Relaxed structures from a DFT study of these cases:
- a Si dangling bond (backed by two Si and one O) with added F near the interface of HfO2/SiO2 on Si(001)
- a Si dangling bond (backed by two Si and one O) near the interface of HfO2/SiO2 on Si(001)

They can include metastable forms and reference structures, such as a clean host or a free molecule. Learned potentials proposed many of the starting structures, and made any amorphous part.

A periodic cell (FH3Hf33O130Si122), relaxed in r2SCAN:
289
Lattice="10.8885 0 0 0 10.8885 0 1.0762 -0.3654 37.9438" pbc="T T T"
O 2.856 2.737 0.134
O 8.326 8.113 0.187
Si 4.04 3.858 0.275
Si 9.467 9.271 0.251
Si 1.59 1.746 0.404
Si 1.999 7.039 0.372
Si 4.09 9.377 0.446
Si 7.211 6.97 0.481
Si 7.521 1.803 0.556
Si 9.189 3.584 0.596
Si 0.243 8.149 1.535
Si 2.819 0.066 1.604
Si 5.681 2.781 1.639
Si 8.491 0.023 1.704
Si 3.035 5.461 1.714
Si 5.647 8.189 1.736
Si 0.105 2.77 1.849
Si 8.314 5.388 1.789
Si 4.277 1.381 2.966
Si 9.788 6.797 2.993
Si 1.534 9.53 2.991
Si 7.042 9.576 3.039
Si 6.932 4.103 3.149
Si 1.568 4.159 3.067
Si 4.348 6.803 3.123
Si 9.79 1.295 3.187
Si 5.634 0.029 4.376
Si 2.936 2.739 4.372
Si 8.355 2.707 4.434
Si 0.22 5.492 4.436
Si 2.919 8.191 4.38
Si 8.409 8.17 4.365
Si 5.652 5.466 4.529
Si 0.263 10.838 4.489
Si 1.613 1.373 5.785
Si 6.986 1.364 5.777
Si 4.257 4.082 5.799
Si 9.739 4.092 5.771
Si 1.574 6.847 5.779
Si 7.063 6.838 5.8
Si 4.291 9.544 5.759
Si 9.741 9.5 5.793
Si 8.367 -0.002 7.112
Si 0.219 2.729 7.13
Si 5.642 2.731 7.136
Si 2.915 5.473 7.133
Si 5.667 8.192 7.135
Si 2.957 0.019 7.158
Si 8.398 5.451 7.161
Si 0.211 8.161 7.162
Si 4.32 1.381 8.524
Si 9.721 1.362 8.476
Si 1.567 4.116 8.492
Si 7.004 4.084 8.498
Si 4.299 6.81 8.492
Si 9.749 6.808 8.537
Si 1.575 9.53 8.5
Si 7.032 9.548 8.504
Si 11.061 -0.02 9.832
Si 2.96 2.785 9.839
Si 5.698 0.026 9.871
Si 8.352 2.708 9.854
Si 5.653 5.447 9.864
Si 11.102 5.444 9.887
Si 2.955 8.181 9.859
Si 8.372 8.178 9.88
Si 1.567 1.381 11.078
Si 9.687 4.085 11.2
Si 1.589 6.821 11.222
Si 6.993 6.817 11.228
Si 4.357 9.537 11.202
Si 7.031 1.36 11.291
Si 4.321 4.106 11.277
Si 9.71 9.537 11.272
Si 2.971 0.087 12.41
Si 11.065 2.657 12.438
Si 2.969 5.516 12.611
Si 8.343 5.462 12.584
Si 5.683 8.184 12.638
Si 11.114 8.174 12.586
Si 8.333 -0.038 12.703
Si 5.681 2.73 12.665
Si 1.532 4.042 13.719
Si 1.672 9.609 13.756
Si 4.282 1.313 13.941
Si 9.789 1.326 13.935
Si 9.737 6.816 13.943
Si 7.016 4.121 14.04
Si 4.256 6.921 14.055
Si 7.004 9.484 14.165
Si 2.625 2.519 15.076
Si 10.942 5.183 15.084
Si 0.56 0.185 15.175
Si 8.732 2.968 15.199
Si 3.28 8.774 15.234
Si 5.851 5.768 15.321
Si 5.096 10.402 15.253
Si 8.243 7.848 15.47
O 1.57 1.392 15.623
O 9.848 4.084 15.69
O 7.061 6.766 15.777
H 0.846 5.81 16.165
O 3.054 3.34 16.413
O 8.18 2.188 16.526
O 11.199 10.248 16.575
H 5.372 -0.053 16.653
O 5.105 5.417 16.728
O 2.49 8.652 16.7
O 8.912 8.106 16.958
Si 1.284 9.364 17.549
O 6.471 3.559 17.888
Si 7.855 2.725 18.018
Si 2.587 3.389 17.962
O 10.026 5.92 17.991
O 1.063 3.983 18.084
Si 5.309 4.656 18.13
Si 9.785 7.51 18.201
O 11.224 8.248 18.238
O 9.219 3.48 18.512
O 2.678 1.903 18.569
O 3.822 4.218 18.645
Si 10.497 4.504 18.652
O 1.965 10.266 18.706
O 7.437 1.516 18.981
O 5.946 5.58 19.299
Si 2.069 0.771 19.531
O 9.001 7.748 19.632
O 0.568 1.293 19.895
O 6.665 10.083 19.99
O 10.722 4.76 20.222
Si 7.531 0.557 20.263
O 9.129 0.272 20.438
Si 6.385 5.199 20.814
O 2.934 0.597 20.879
Si 10.389 1.047 21.058
O 7.829 4.542 21.086
Si 9.197 8.003 21.227
Hf 5.997 8.813 21.321
O 5.282 4.166 21.443
O 6.381 6.673 21.513
O 10.367 8.966 21.584
O 7.08 1.22 21.657
O 3.252 5.77 21.667
Hf 9.718 4.478 21.832
O 10.03 2.431 21.902
O 4.144 8.244 21.882
O 9.322 6.594 22.082
O 7.858 8.583 22.058
O 2.849 3.155 22.173
Si 3.887 4.378 22.198
O 1.546 7.707 22.154
O 11.041 0.293 22.34
Si 3.011 7.197 22.373
O 5.388 10.292 22.583
Hf 3.148 1.047 22.793
O 11.291 4.826 23.149
Hf 0.69 9.245 23.126
Hf 7.582 6.65 23.336
O 2.581 9.967 23.291
Hf 6.577 0.861 23.544
O 4.902 1.972 23.589
O 1.588 1.824 23.738
O 6.469 5.022 23.822
O 3.838 4.614 23.855
Hf 10.433 1.552 23.961
O 8.407 1.995 24.011
O 8.859 4.878 23.953
O 3.344 7.221 24.048
O 5.878 7.63 24.04
Hf 4.435 9.207 24.131
Hf 1.844 3.839 24.178
Hf 10.428 6.044 24.737
O 11.46 7.84 24.662
O 10.632 10.613 24.736
O 8.728 7.465 24.791
O 6.218 10.158 24.897
Hf 7.501 3.62 25.015
Hf 5.039 5.937 24.986
O 3.715 0.347 25.059
O 10.997 3.084 25.262
O 1.378 5.492 25.469
O 6.58 1.683 25.551
Hf 4.541 2.211 25.726
O 2.715 3.021 25.902
O 5.586 4.024 25.932
Hf 2.154 7.328 26.012
O 3.714 8.783 26.033
O 6.697 6.284 26.325
O 3.757 6.035 26.509
O 8.601 9.78 26.526
O 9.788 6.005 26.611
Hf 6.816 -0.235 26.762
Hf 8.296 7.597 26.787
Hf 10.52 10.431 26.791
O 1.453 0.785 26.851
O 7.994 3.768 26.907
O 1.278 9.13 26.869
Hf 3.018 10.484 26.907
O 9.922 1.463 27.035
Hf 0.936 2.725 27.16
O 4.689 0.899 27.355
O 6.493 8.826 27.561
Hf 6.507 4.926 27.893
O 9.971 7.955 28.022
O 1.942 6.913 28.071
O 7.264 1.142 28.195
O 10.387 3.924 28.204
O 2.238 3.801 28.321
Hf 8.874 2.506 28.379
O 4.902 3.676 28.454
Hf 3.376 5.482 28.494
O 8.021 6.182 28.549
Hf 9.953 5.865 28.753
O 5.221 6.398 28.849
O 2.771 9.728 28.867
O 10.618 10.343 28.875
Hf 0.832 8.522 28.978
Hf 5.595 1.888 29.207
O 0.923 1.877 29.347
O 7.296 3.48 29.404
Hf 5.762 8.338 29.392
O 5.406 10.495 29.662
O 3.724 1.516 29.898
O 11.068 6.947 30.114
Hf 2.354 2.98 30.202
O 9.277 1.892 30.273
O 2.903 5.124 30.381
O 7.377 8.209 30.37
Hf 3.602 10.372 30.523
Hf 10.897 0.5 30.585
O 9.535 4.677 30.739
O 4.402 8.481 30.893
O 0.922 9.372 30.885
O 5.848 2.511 31.238
Hf 7.926 3.255 31.395
O 1.94 0.868 31.605
O 1.053 3.699 31.653
Si 7.708 8.412 31.939
Si 10.574 4.515 31.957
O 3.5 3.391 32.07
O 7.067 4.937 32.074
Hf 11.163 7.878 32.139
O 9.171 7.853 32.2
O 9.878 0.1 32.274
O 2.394 7.223 32.261
O 7.459 9.961 32.306
Si 4.828 2.607 32.513
Hf 2.513 5.196 32.46
O 7.806 1.715 32.624
O 11.234 5.825 32.621
O 3.203 9.846 32.699
O 6.499 7.598 32.758
Si 8.405 0.254 32.919
O 4.254 1.124 32.883
O 4.72 5.954 32.946
Si 2.74 0.484 32.993
Hf 4.054 7.964 32.964
O 9.755 3.603 33.059
Si 6.37 5.946 33.092
O 5.436 3.322 33.846
O 11.193 8.725 33.931
O 1.918 0.785 34.314
O 2.431 5.205 34.422
O 8.259 0.072 34.541
O 7.18 5.839 34.505
Si 9.975 3.445 34.721
O 3.406 7.625 34.819
O 11.501 2.892 35.062
O 8.78 2.517 35.246
O 9.251 7.471 35.239
O 3.482 2.545 35.327
O 9.633 4.92 35.276
Si 1.949 1.966 35.436
Si 5.11 2.802 35.373
Si 2.434 6.459 35.44
Si 10.748 8.142 35.36
O 6.198 1.581 35.524
Si 8.479 6.064 35.467
Si 7.807 1.244 35.556
O 11.815 6.984 35.733
O 5.433 3.813 36.616
O 10.803 9.228 36.6
O 1.851 1.28 36.903
O 2.867 5.894 36.904
O 7.862 5.992 36.969
O 8.175 0.793 37.053
F 5.839 9.61 37.067
H 10.754 3.642 37.212
O 4.101 7.886 37.904

A periodic cell (FH3Hf33O130Si122), relaxed in HSE06:
289
Lattice="10.8885 0 0 0 10.8885 0 1.0762 -0.3654 37.9438" pbc="T T T"
O 2.855 2.722 0.163
O 8.324 8.106 0.217
Si 4.035 3.843 0.291
Si 9.464 9.261 0.266
Si 1.591 1.731 0.42
Si 1.992 7.034 0.383
Si 7.208 6.964 0.496
Si 4.085 9.369 0.464
Si 7.514 1.796 0.578
Si 9.178 3.571 0.626
Si 0.238 8.139 1.549
Si 2.817 0.058 1.622
Si 8.485 0.011 1.714
Si 5.674 2.773 1.658
Si 3.027 5.45 1.72
Si 5.643 8.18 1.749
Si 8.306 5.381 1.806
Si 0.102 2.756 1.86
Si 4.272 1.373 2.98
Si 9.784 6.788 3.002
Si 1.528 9.522 3.001
Si 7.037 9.567 3.048
Si 1.562 4.15 3.073
Si 4.341 6.792 3.128
Si 9.785 1.283 3.193
Si 6.924 4.097 3.161
Si 5.63 0.02 4.381
Si 2.929 2.732 4.377
Si 8.35 2.699 4.434
Si 0.214 5.482 4.438
Si 2.914 8.182 4.383
Si 8.404 8.161 4.369
Si 5.643 5.459 4.536
Si 0.258 10.828 4.494
Si 1.607 1.366 5.785
Si 6.981 1.357 5.776
Si 4.249 4.075 5.801
Si 9.733 4.084 5.769
Si 1.568 6.84 5.777
Si 7.058 6.831 5.801
Si 4.286 9.536 5.758
Si 9.734 9.491 5.794
Si 8.361 -0.008 7.106
Si 0.213 2.722 7.124
Si 5.637 2.724 7.132
Si 2.909 5.467 7.129
Si 5.662 8.185 7.131
Si 2.952 0.012 7.153
Si 8.393 5.443 7.155
Si 0.206 8.153 7.157
Si 4.314 1.374 8.516
Si 9.716 1.356 8.467
Si 1.56 4.11 8.483
Si 6.999 4.077 8.489
Si 4.293 6.805 8.484
Si 9.744 6.801 8.529
Si 1.571 9.523 8.49
Si 7.027 9.542 8.495
Si 11.056 -0.026 9.817
Si 8.347 2.702 9.841
Si 2.954 2.781 9.825
Si 5.647 5.441 9.849
Si 2.951 8.177 9.847
Si 5.694 0.02 9.859
Si 11.098 5.438 9.875
Si 8.367 8.172 9.866
Si 1.561 1.375 11.059
Si 9.683 4.08 11.184
Si 1.585 6.817 11.205
Si 6.987 6.812 11.208
Si 4.354 9.532 11.188
Si 7.026 1.355 11.276
Si 4.316 4.102 11.26
Si 9.706 9.533 11.253
Si 2.967 0.084 12.387
Si 11.059 2.65 12.417
Si 5.675 2.726 12.643
Si 2.967 5.514 12.591
Si 8.338 5.459 12.559
Si 5.681 8.177 12.618
Si 11.109 8.17 12.563
Si 8.329 -0.044 12.681
Si 1.529 4.039 13.689
Si 1.669 9.604 13.729
Si 4.278 1.31 13.916
Si 9.783 1.32 13.911
Si 9.729 6.814 13.915
Si 7.011 4.12 14.009
Si 4.255 6.917 14.036
Si 7.003 9.475 14.138
Si 2.62 2.517 15.048
Si 10.932 5.177 15.047
Si 0.559 0.183 15.143
Si 8.722 2.965 15.168
Si 3.281 8.774 15.202
Si 5.096 10.396 15.216
Si 5.854 5.765 15.299
Si 8.242 7.844 15.449
O 1.564 1.391 15.579
O 9.837 4.081 15.643
O 7.062 6.765 15.746
H 0.828 5.797 16.135
O 3.037 3.333 16.389
O 8.171 2.196 16.499
O 11.208 10.253 16.546
H 5.373 -0.065 16.617
O 5.123 5.405 16.708
O 2.498 8.664 16.671
O 8.912 8.099 16.935
Si 1.292 9.372 17.519
Si 2.579 3.393 17.938
O 6.468 3.546 17.885
Si 7.859 2.725 17.994
O 10.039 5.931 17.982
O 1.063 3.998 18.068
Si 5.311 4.648 18.112
Si 9.793 7.52 18.18
O 11.23 8.258 18.202
O 9.217 3.494 18.473
O 2.657 1.912 18.552
O 3.821 4.214 18.611
Si 10.496 4.51 18.634
O 1.967 10.273 18.68
O 7.464 1.514 18.961
O 5.939 5.568 19.287
Si 2.06 0.774 19.51
O 9.024 7.765 19.615
O 11.444 1.275 19.883
O 6.66 10.092 19.972
Si 7.528 0.561 20.249
O 10.704 4.746 20.206
O 9.121 0.269 20.446
Si 6.374 5.199 20.805
O 2.926 0.612 20.857
Si 10.385 1.044 21.052
O 7.814 4.546 21.09
Si 9.196 8.001 21.214
Hf 5.991 8.813 21.296
O 5.268 4.178 21.439
O 6.367 6.674 21.498
O 7.066 1.224 21.636
O 10.354 8.959 21.611
O 3.243 5.783 21.671
Hf 9.707 4.479 21.822
O 10.03 2.428 21.893
O 4.147 8.25 21.878
O 7.848 8.57 22.029
O 9.311 6.588 22.06
O 2.843 3.172 22.175
Si 3.878 4.393 22.198
O 1.553 7.726 22.152
O 11.039 0.295 22.333
Si 3.013 7.212 22.373
O 5.412 10.276 22.577
Hf 3.13 1.059 22.771
O 11.27 4.822 23.148
Hf 0.694 9.255 23.129
Hf 7.572 6.652 23.32
O 2.591 9.982 23.279
Hf 6.574 0.867 23.525
O 4.884 1.954 23.573
O 1.58 1.839 23.72
O 6.464 5.029 23.827
Hf 10.432 1.563 23.949
O 3.833 4.624 23.852
O 8.848 4.885 23.943
O 8.401 2.004 24.002
O 3.345 7.235 24.045
O 5.876 7.628 24.042
Hf 4.439 9.216 24.127
Hf 1.837 3.85 24.177
Hf 10.419 6.052 24.728
O 11.456 7.849 24.66
O 10.636 10.633 24.734
O 8.72 7.457 24.78
O 6.216 10.174 24.895
Hf 7.493 3.628 25.016
Hf 5.038 5.939 24.992
O 3.708 0.349 25.07
O 11 3.082 25.26
O 6.569 1.697 25.526
O 1.369 5.504 25.454
Hf 4.531 2.207 25.707
O 2.708 3.025 25.892
O 5.579 4.027 25.932
Hf 2.151 7.335 26.011
O 3.704 8.792 26.026
O 6.692 6.288 26.331
O 3.749 6.045 26.509
O 8.606 9.784 26.52
O 9.782 6.015 26.604
Hf 6.824 -0.227 26.756
Hf 8.298 7.597 26.782
Hf 10.525 10.446 26.79
O 1.456 0.79 26.86
O 7.98 3.772 26.911
O 1.278 9.138 26.873
Hf 3.018 10.488 26.914
O 9.927 1.473 27.047
Hf 0.934 2.728 27.162
O 4.688 0.917 27.349
O 6.504 8.842 27.566
Hf 6.507 4.936 27.899
O 9.972 7.949 28.02
O 1.937 6.917 28.066
O 7.257 1.157 28.182
O 10.382 3.931 28.202
O 2.239 3.802 28.321
Hf 8.869 2.516 28.381
O 4.906 3.699 28.473
Hf 3.375 5.486 28.494
O 8.023 6.19 28.546
Hf 9.955 5.876 28.746
O 5.214 6.416 28.847
O 2.773 9.731 28.875
O 10.621 10.344 28.869
Hf 0.83 8.527 28.976
Hf 5.592 1.897 29.205
O 0.921 1.885 29.36
O 7.296 3.483 29.412
Hf 5.767 8.353 29.396
O 5.401 10.503 29.652
O 3.727 1.524 29.901
O 11.063 6.953 30.111
Hf 2.355 2.989 30.205
O 9.266 1.886 30.267
O 2.892 5.124 30.377
O 7.376 8.23 30.381
Hf 3.605 10.383 30.528
Hf 10.891 0.501 30.583
O 9.543 4.66 30.762
O 4.417 8.503 30.905
O 0.906 9.373 30.883
O 5.854 2.505 31.247
Hf 7.928 3.255 31.401
O 1.941 0.862 31.607
O 1.067 3.702 31.667
Si 7.717 8.422 31.946
Si 10.587 4.509 31.974
O 3.515 3.405 32.061
O 7.074 4.933 32.096
Hf 11.166 7.878 32.142
O 9.177 7.861 32.197
O 9.883 0.109 32.276
O 2.406 7.23 32.264
O 7.471 9.966 32.326
Si 4.829 2.609 32.515
Hf 2.523 5.204 32.461
O 7.822 1.72 32.632
O 11.248 5.828 32.614
O 3.208 9.854 32.702
O 6.516 7.602 32.764
Si 8.417 0.261 32.93
O 4.245 1.132 32.879
Si 2.738 0.486 32.996
O 4.737 5.97 32.955
Hf 4.063 7.972 32.971
O 9.786 3.605 33.089
Si 6.385 5.954 33.104
O 5.426 3.313 33.857
O 11.186 8.716 33.939
O 1.918 0.791 34.316
O 2.443 5.222 34.422
O 7.191 5.849 34.517
O 8.274 0.08 34.551
Si 9.992 3.444 34.746
O 3.418 7.634 34.824
O 11.515 2.891 35.099
O 3.489 2.526 35.346
O 8.801 2.511 35.262
O 9.633 4.912 35.302
O 9.263 7.461 35.259
Si 5.114 2.789 35.384
Si 2.448 6.47 35.443
Si 10.755 8.138 35.371
O 6.213 1.581 35.523
Si 1.957 1.954 35.455
Si 8.485 6.062 35.485
Si 7.821 1.247 35.567
O 11.832 6.993 35.739
O 5.43 3.789 36.634
O 10.802 9.214 36.618
O 1.865 1.258 36.915
O 2.874 5.905 36.908
O 7.863 5.994 36.983
O 8.174 0.804 37.068
F 5.829 9.594 37.083
H 10.731 3.623 37.237
O 4.089 7.886 37.937
